Relaxed structures from a DFT study of interstitial B at the 90° Shockley partial in Si (Fd-3m)

They can include metastable forms and reference structures, such as a clean host or a free molecule. Learned potentials proposed many of the starting structures, and made any amorphous part.

The defect in the dipole's cell (BSi576, charge +1), relaxed in r2SCAN:
577
Lattice="18.8433 -18.9121 -0.0004 21.0148 18.9121 -0.0003 0 0 15.3992" pbc="T T T"
Si 16.454 -12.986 0.039
Si 23.08 -12.995 0.045
Si 18.67 -12.202 0.036
Si 25.252 -12.165 0.041
Si 11.925 -9.849 0.026
Si 18.633 -9.843 -0.001
Si 7.474 -6.656 0.047
Si 9.704 -5.786 0.044
Si 30.713 3.337 0.046
Si 30.715 5.772 0.03
Si 32.942 6.661 0.037
Si 26.255 9.056 0.003
Si 28.494 9.857 0.029
Si 15.157 12.186 0.016
Si 21.753 12.211 0.028
Si 17.336 13.003 0.021
Si 23.968 12.998 0.041
Si 21.006 -16.152 0.092
Si 16.554 -15.346 0.073
Si 9.694 -3.37 0.065
Si 5.066 -2.748 0.1
Si 35.353 2.767 0.078
Si 8.648 2.898 0.128
Si 4.339 3.566 0.097
Si 17.239 15.355 0.064
Si 23.869 15.358 0.079
Si 19.416 16.164 0.073
Si 37.931 -0.393 0.15
Si 2.482 0.404 0.176
Si 35.659 0.407 0.192
Si 4.739 -0.392 0.251
Si 9.092 0.62 0.531
B 30.744 -0.269 1.227
Si 11.362 0.63 1.427
Si 28.856 -0.565 1.723
Si 15.744 -0.395 1.699
Si 26.406 -3.599 1.85
Si 13.146 -3.472 1.826
Si 19.882 -3.546 1.848
Si 28.617 -2.907 1.843
Si 15.446 -2.74 1.827
Si 22.35 -0.387 1.817
Si 18.007 0.395 1.769
Si 24.582 0.415 1.81
Si 18.285 2.744 1.824
Si 11.777 2.911 1.787
Si 20.521 3.548 1.843
Si 13.991 3.596 1.808
Si 14.053 5.935 1.846
Si 15.286 -9.841 1.925
Si 21.94 -9.848 1.923
Si 28.517 -9.8 1.875
Si 17.518 -9.058 1.918
Si 24.135 -9.044 1.918
Si 30.73 -6.796 1.879
Si 17.549 -6.695 1.881
Si 24.149 -6.702 1.885
Si 13.082 -5.852 1.879
Si 19.78 -5.905 1.879
Si 26.354 -5.936 1.869
Si 32.879 -5.911 1.916
Si 32.799 -3.549 1.946
Si 22.112 -2.741 1.851
Si 24.949 2.755 1.861
Si 27.249 3.495 1.874
Si 20.631 5.908 1.874
Si 27.33 5.87 1.904
Si 16.257 6.705 1.865
Si 22.863 6.699 1.887
Si 9.685 6.797 1.866
Si 16.277 9.051 1.895
Si 22.898 9.062 1.917
Si 11.903 9.802 1.875
Si 25.129 9.847 1.931
Si 18.475 9.854 1.91
Si 18.437 12.209 1.942
Si 17.692 -16.14 2.004
Si 19.89 -15.349 2.007
Si 13.077 -13.022 1.967
Si 19.784 -12.994 1.966
Si 15.309 -12.214 1.957
Si 21.982 -12.201 1.963
Si 10.811 -9.025 1.953
Si 10.825 -6.619 1.956
Si 6.317 -5.886 1.975
Si 6.244 -3.514 2.011
Si 34.962 -2.747 1.982
Si 8.465 -2.648 2.025
Si 31.92 2.657 2.022
Si 5.44 2.768 2.031
Si 34.159 3.515 1.993
Si 7.568 3.659 2.041
Si 7.507 5.99 1.972
Si 29.594 6.618 1.951
Si 29.609 9.028 1.952
Si 25.106 12.218 1.96
Si 20.636 13.002 1.955
Si 20.53 15.358 1.992
Si 22.728 16.151 2.008
Si 1.403 -0.402 2.087
Si 34.503 -0.419 2.094
Si 39.006 0.411 2.069
Si 5.808 0.422 2.199
Si 8.088 -0.311 2.388
Si 32.183 0.307 2.413
Si 12.379 -0.303 3.423
Si 27.883 0.336 3.65
Si 14.674 0.407 3.602
Si 12.024 -2.644 3.742
Si 19.058 -0.399 3.717
Si 25.641 -0.401 3.716
Si 21.301 0.413 3.745
Si 14.999 2.751 3.726
Si 10.774 3.758 3.737
Si 18.631 -9.844 3.847
Si 25.221 -9.828 3.846
Si 20.846 -9.053 3.843
Si 27.418 -9.054 3.803
Si 14.164 -9.048 3.846
Si 14.192 -6.667 3.809
Si 20.871 -6.696 3.809
Si 27.416 -6.735 3.793
Si 29.634 -6.057 3.791
Si 16.446 -5.902 3.801
Si 23.084 -5.895 3.806
Si 29.633 -3.752 3.774
Si 16.542 -3.539 3.761
Si 23.177 -3.541 3.778
Si 18.801 -2.752 3.769
Si 25.393 -2.753 3.769
Si 28.355 2.667 3.8
Si 21.597 2.762 3.774
Si 17.222 3.539 3.753
Si 23.856 3.556 3.788
Si 17.324 5.896 3.785
Si 23.965 5.916 3.815
Si 10.78 6.062 3.778
Si 13 6.737 3.777
Si 19.54 6.697 3.802
Si 26.219 6.685 3.83
Si 13.001 9.056 3.797
Si 19.57 9.056 3.83
Si 21.786 9.847 3.845
Si 15.188 9.857 3.81
Si 15.149 12.2 3.83
Si 21.009 -16.152 3.937
Si 16.546 -15.35 3.918
Si 16.45 -12.99 3.886
Si 23.082 -12.993 3.893
Si 18.666 -12.204 3.883
Si 25.255 -12.161 3.89
Si 11.925 -9.848 3.876
Si 7.475 -6.655 3.894
Si 9.704 -5.785 3.892
Si 9.695 -3.369 3.914
Si 31.75 -2.85 3.937
Si 5.066 -2.749 3.947
Si 35.345 2.758 3.923
Si 30.699 3.379 3.917
Si 4.342 3.567 3.944
Si 30.706 5.797 3.895
Si 32.94 6.663 3.89
Si 26.252 9.062 3.856
Si 28.493 9.858 3.876
Si 21.753 12.208 3.875
Si 17.331 13.008 3.865
Si 23.968 12.995 3.889
Si 17.225 15.36 3.902
Si 23.87 15.355 3.925
Si 19.404 16.164 3.913
Si 37.903 -0.394 3.977
Si 2.483 0.403 4.014
Si 35.622 0.395 3.998
Si 8.648 2.897 3.978
Si 4.74 -0.394 4.096
Si 31.291 -0.59 4.425
Si 9.095 0.619 4.379
Si 11.362 0.63 5.275
Si 29.042 -0.612 5.4
Si 15.742 -0.394 5.56
Si 18.004 0.397 5.64
Si 11.776 2.911 5.637
Si 28.518 -9.801 5.723
Si 30.735 -6.792 5.718
Si 17.554 -6.69 5.732
Si 24.156 -6.698 5.733
Si 19.786 -5.9 5.73
Si 26.361 -5.93 5.714
Si 13.082 -5.85 5.729
Si 26.417 -3.593 5.692
Si 13.145 -3.47 5.677
Si 19.889 -3.542 5.699
Si 28.629 -2.903 5.677
Si 15.444 -2.739 5.68
Si 22.122 -2.737 5.701
Si 22.379 -0.385 5.668
Si 24.624 0.414 5.655
Si 18.284 2.745 5.68
Si 24.958 2.758 5.711
Si 20.52 3.55 5.704
Si 27.255 3.505 5.726
Si 13.991 3.597 5.659
Si 14.052 5.935 5.698
Si 20.63 5.909 5.728
Si 16.256 6.71 5.708
Si 22.863 6.699 5.746
Si 9.686 6.796 5.715
Si 16.276 9.057 5.731
Si 11.902 9.805 5.719
Si 17.697 -16.139 5.844
Si 13.092 -13.008 5.816
Si 19.786 -12.992 5.812
Si 15.319 -12.204 5.805
Si 21.984 -12.199 5.811
Si 15.292 -9.833 5.774
Si 21.943 -9.845 5.772
Si 17.524 -9.052 5.768
Si 10.812 -9.019 5.802
Si 24.139 -9.041 5.766
Si 10.825 -6.615 5.806
Si 32.914 -5.985 5.779
Si 6.317 -5.886 5.824
Si 32.862 -3.656 5.816
Si 34.987 -2.758 5.844
Si 34.18 3.532 5.841
Si 27.33 5.879 5.756
Si 7.507 5.991 5.82
Si 29.589 6.644 5.805
Si 29.606 9.045 5.805
Si 22.898 9.062 5.77
Si 25.129 9.846 5.786
Si 18.475 9.853 5.755
Si 18.437 12.207 5.782
Si 25.107 12.217 5.812
Si 20.636 13.002 5.8
Si 20.53 15.358 5.831
Si 19.895 -15.348 5.851
Si 6.245 -3.514 5.859
Si 8.465 -2.648 5.873
Si 1.408 -0.402 5.922
Si 39.012 0.411 5.886
Si 31.956 2.67 5.861
Si 5.439 2.768 5.88
Si 7.568 3.66 5.889
Si 22.729 16.151 5.852
Si 34.623 -0.41 5.983
Si 5.811 0.422 6.043
Si 8.089 -0.311 6.235
Si 32.351 0.336 6.21
Si 12.369 -0.302 7.274
Si 28.063 0.326 7.4
Si 25.766 -0.394 7.522
Si 14.661 0.408 7.453
Si 27.421 -6.735 7.638
Si 29.641 -6.06 7.634
Si 29.649 -3.758 7.607
Si 16.547 -3.535 7.611
Si 23.198 -3.529 7.625
Si 18.809 -2.747 7.62
Si 25.42 -2.736 7.609
Si 12.021 -2.644 7.593
Si 19.089 -0.397 7.576
Si 21.351 0.408 7.61
Si 28.402 2.673 7.63
Si 14.995 2.75 7.577
Si 21.611 2.76 7.63
Si 17.216 3.543 7.602
Si 23.874 3.545 7.648
Si 10.773 3.757 7.587
Si 17.321 5.9 7.631
Si 10.778 6.062 7.628
Si 12.996 6.741 7.628
Si 12.998 9.062 7.647
Si 16.464 -12.978 7.733
Si 23.083 -12.991 7.742
Si 18.678 -12.195 7.732
Si 25.256 -12.159 7.739
Si 11.931 -9.835 7.725
Si 18.64 -9.835 7.696
Si 25.223 -9.826 7.694
Si 27.42 -9.054 7.651
Si 14.17 -9.039 7.695
Si 20.855 -9.045 7.692
Si 14.196 -6.66 7.658
Si 20.883 -6.687 7.658
Si 7.472 -6.649 7.746
Si 16.45 -5.897 7.651
Si 23.097 -5.885 7.654
Si 9.703 -5.783 7.743
Si 30.73 3.415 7.74
Si 30.72 5.824 7.735
Si 23.971 5.909 7.671
Si 19.536 6.7 7.652
Si 26.225 6.675 7.69
Si 32.954 6.681 7.736
Si 19.57 9.058 7.678
Si 26.254 9.058 7.712
Si 15.199 9.827 7.668
Si 21.784 9.851 7.695
Si 28.491 9.866 7.73
Si 15.175 12.157 7.692
Si 21.754 12.211 7.722
Si 17.347 12.993 7.717
Si 23.969 12.998 7.738
Si 17.253 15.343 7.749
Si 21.01 -16.15 7.784
Si 16.573 -15.337 7.764
Si 9.692 -3.368 7.764
Si 31.789 -2.91 7.754
Si 5.067 -2.749 7.795
Si 37.994 -0.395 7.833
Si 35.757 0.42 7.839
Si 35.379 2.773 7.765
Si 8.646 2.897 7.827
Si 4.342 3.569 7.794
Si 23.871 15.357 7.772
Si 19.431 16.158 7.768
Si 4.744 -0.392 7.938
Si 2.49 0.406 7.853
Si 31.343 -0.638 8.122
Si 9.087 0.619 8.23
Si 11.354 0.629 9.128
Si 29.153 -0.61 9.226
Si 15.738 -0.393 9.403
Si 26.439 -3.582 9.533
Si 13.145 -3.469 9.526
Si 19.9 -3.535 9.546
Si 28.657 -2.887 9.507
Si 15.444 -2.737 9.528
Si 22.139 -2.732 9.547
Si 22.472 -0.389 9.523
Si 17.997 0.401 9.477
Si 24.774 0.39 9.513
Si 18.281 2.75 9.527
Si 11.773 2.91 9.487
Si 13.987 3.596 9.509
Si 20.518 3.554 9.549
Si 14.051 5.935 9.547
Si 15.301 -9.821 9.623
Si 21.949 -9.84 9.622
Si 28.517 -9.8 9.573
Si 17.532 -9.044 9.616
Si 24.145 -9.034 9.615
Si 30.73 -6.784 9.573
Si 17.561 -6.682 9.58
Si 24.166 -6.691 9.581
Si 32.924 -6.013 9.625
Si 19.794 -5.894 9.578
Si 26.373 -5.921 9.559
Si 13.083 -5.848 9.578
Si 32.879 -3.689 9.645
Si 24.996 2.744 9.565
Si 27.299 3.465 9.581
Si 20.628 5.912 9.576
Si 27.35 5.854 9.609
Si 16.258 6.698 9.563
Si 22.861 6.703 9.592
Si 9.684 6.796 9.565
Si 16.284 9.039 9.589
Si 22.896 9.066 9.619
Si 11.899 9.81 9.574
Si 18.479 9.847 9.607
Si 25.127 9.85 9.635
Si 18.449 12.2 9.636
Si 17.709 -16.132 9.697
Si 19.904 -15.341 9.704
Si 13.111 -12.983 9.662
Si 19.793 -12.986 9.663
Si 15.336 -12.188 9.654
Si 21.99 -12.194 9.661
Si 10.815 -9.015 9.652
Si 10.825 -6.612 9.656
Si 6.315 -5.884 9.677
Si 6.242 -3.512 9.712
Si 35.008 -2.779 9.684
Si 8.463 -2.647 9.725
Si 39.068 0.424 9.744
Si 31.997 2.728 9.669
Si 5.437 2.768 9.73
Si 34.219 3.564 9.68
Si 7.566 3.66 9.74
Si 7.506 5.991 9.671
Si 29.599 6.648 9.652
Si 29.609 9.048 9.653
Si 25.104 12.221 9.662
Si 20.645 12.998 9.653
Si 20.545 15.353 9.686
Si 22.74 16.152 9.704
Si 1.444 -0.397 9.776
Si 34.755 -0.422 9.788
Si 32.523 0.408 9.764
Si 5.8 0.421 9.897
Si 8.081 -0.311 10.088
Si 12.37 -0.303 11.123
Si 14.663 0.408 11.301
Si 12.021 -2.644 11.443
Si 19.083 -0.396 11.402
Si 25.914 -0.423 11.42
Si 28.338 0.273 11.362
Si 21.343 0.409 11.417
Si 14.994 2.751 11.426
Si 10.771 3.757 11.437
Si 18.642 -9.833 11.546
Si 25.228 -9.818 11.545
Si 14.175 -9.035 11.545
Si 20.856 -9.044 11.541
Si 27.428 -9.039 11.501
Si 14.198 -6.657 11.508
Si 20.885 -6.685 11.506
Si 27.428 -6.714 11.491
Si 29.65 -6.015 11.491
Si 16.452 -5.895 11.499
Si 23.101 -5.885 11.502
Si 29.633 -3.695 11.479
Si 16.549 -3.534 11.458
Si 23.205 -3.527 11.47
Si 18.81 -2.746 11.463
Si 25.436 -2.747 11.459
Si 28.465 2.655 11.501
Si 21.611 2.76 11.468
Si 17.216 3.543 11.454
Si 23.875 3.546 11.48
Si 17.321 5.899 11.489
Si 23.972 5.91 11.511
Si 10.777 6.061 11.478
Si 12.995 6.738 11.477
Si 19.536 6.7 11.504
Si 26.227 6.675 11.527
Si 12.998 9.059 11.496
Si 19.57 9.058 11.533
Si 15.201 9.816 11.519
Si 21.784 9.851 11.548
Si 15.182 12.144 11.542
Si 21.01 -16.148 11.64
Si 16.576 -15.331 11.617
Si 16.468 -12.972 11.585
Si 23.085 -12.988 11.594
Si 18.682 -12.192 11.583
Si 25.259 -12.154 11.59
Si 11.936 -9.83 11.574
Si 7.473 -6.652 11.597
Si 9.703 -5.784 11.594
Si 9.692 -3.369 11.615
Si 31.822 -2.914 11.579
Si 5.067 -2.747 11.65
Si 35.382 2.784 11.617
Si 30.767 3.427 11.579
Si 4.344 3.571 11.646
Si 30.737 5.831 11.576
Si 32.967 6.689 11.585
Si 26.255 9.058 11.555
Si 28.493 9.861 11.581
Si 21.754 12.211 11.579
Si 17.352 12.986 11.565
Si 23.968 12.999 11.592
Si 17.265 15.336 11.599
Si 23.871 15.359 11.629
Si 19.436 16.16 11.614
Si 31.815 -0.599 11.665
Si 38.023 -0.387 11.668
Si 2.485 0.406 11.725
Si 35.801 0.436 11.681
Si 8.645 2.897 11.678
Si 4.74 -0.392 11.802
Si 9.087 0.619 12.08
Si 11.356 0.629 12.977
Si 15.742 -0.394 13.249
Si 22.424 -0.389 13.328
Si 18.005 0.397 13.318
Si 24.698 0.396 13.296
Si 11.774 2.91 13.337
Si 28.516 -9.799 13.423
Si 30.727 -6.784 13.422
Si 17.559 -6.684 13.429
Si 24.146 -6.709 13.434
Si 13.082 -5.851 13.429
Si 19.791 -5.897 13.426
Si 26.35 -5.95 13.419
Si 26.382 -3.621 13.399
Si 13.145 -3.47 13.376
Si 19.897 -3.538 13.391
Si 28.586 -2.951 13.418
Si 15.445 -2.739 13.376
Si 22.134 -2.736 13.39
Si 18.284 2.746 13.374
Si 24.983 2.745 13.395
Si 27.285 3.478 13.408
Si 13.988 3.597 13.358
Si 20.521 3.55 13.393
Si 14.051 5.935 13.397
Si 20.63 5.909 13.424
Si 27.344 5.861 13.444
Si 16.256 6.706 13.419
Si 22.863 6.699 13.438
Si 9.684 6.797 13.414
Si 11.898 9.81 13.418
Si 13.11 -12.983 13.515
Si 19.785 -12.992 13.516
Si 15.334 -12.189 13.506
Si 21.983 -12.201 13.513
Si 15.3 -9.823 13.474
Si 21.94 -9.849 13.472
Si 10.814 -9.02 13.503
Si 17.531 -9.046 13.467
Si 24.135 -9.048 13.467
Si 10.825 -6.616 13.506
Si 32.923 -6.02 13.464
Si 6.317 -5.885 13.527
Si 32.887 -3.698 13.496
Si 35.01 -2.782 13.522
Si 29.04 -0.674 13.474
Si 32.591 0.437 13.532
Si 31.992 2.733 13.516
Si 34.213 3.566 13.537
Si 7.506 5.991 13.521
Si 29.601 6.628 13.501
Si 29.611 9.035 13.504
Si 16.278 9.051 13.452
Si 22.898 9.063 13.468
Si 25.129 9.847 13.482
Si 18.476 9.852 13.462
Si 18.441 12.205 13.495
Si 25.106 12.218 13.512
Si 20.638 13.003 13.507
Si 20.535 15.359 13.543
Si 17.696 -16.137 13.555
Si 19.894 -15.347 13.557
Si 6.243 -3.513 13.563
Si 8.464 -2.647 13.576
Si 1.414 -0.398 13.644
Si 34.781 -0.423 13.592
Si 39.021 0.415 13.627
Si 5.438 2.769 13.583
Si 7.567 3.66 13.591
Si 22.732 16.154 13.559
Si 5.806 0.422 13.751
Si 8.085 -0.311 13.94
Si 31.057 -0.7 14.764
Si 12.373 -0.303 14.971
Si 14.667 0.406 15.148
Si 19.081 -0.4 15.248
Si 27.833 0.323 15.234
Si 27.405 -6.747 15.346
Si 16.448 -5.901 15.349
Si 29.608 -3.787 15.335
Si 16.547 -3.538 15.307
Si 23.173 -3.543 15.329
Si 31.731 -2.903 15.343
Si 18.808 -2.751 15.312
Si 25.387 -2.757 15.322
Si 12.023 -2.644 15.292
Si 25.607 -0.405 15.278
Si 21.339 0.407 15.261
Si 28.354 2.648 15.348
Si 14.997 2.75 15.274
Si 21.609 2.758 15.314
Si 17.219 3.54 15.302
Si 23.871 3.544 15.323
Si 10.774 3.759 15.287
Si 17.323 5.897 15.337
Si 10.778 6.064 15.327
Si 12.997 6.742 15.326
Si 12.998 9.063 15.345
Si 25.217 -9.833 15.396
Si 20.847 -9.053 15.393
Si 27.413 -9.063 15.354
Si 14.165 -9.048 15.395
Si 14.193 -6.666 15.358
Si 20.871 -6.696 15.358
Si 29.626 -6.085 15.355
Si 23.083 -5.897 15.356
Si 23.972 5.908 15.358
Si 19.538 6.698 15.352
Si 26.226 6.674 15.372
Si 19.57 9.057 15.383
Si 15.191 9.847 15.379
Si 21.785 9.85 15.395
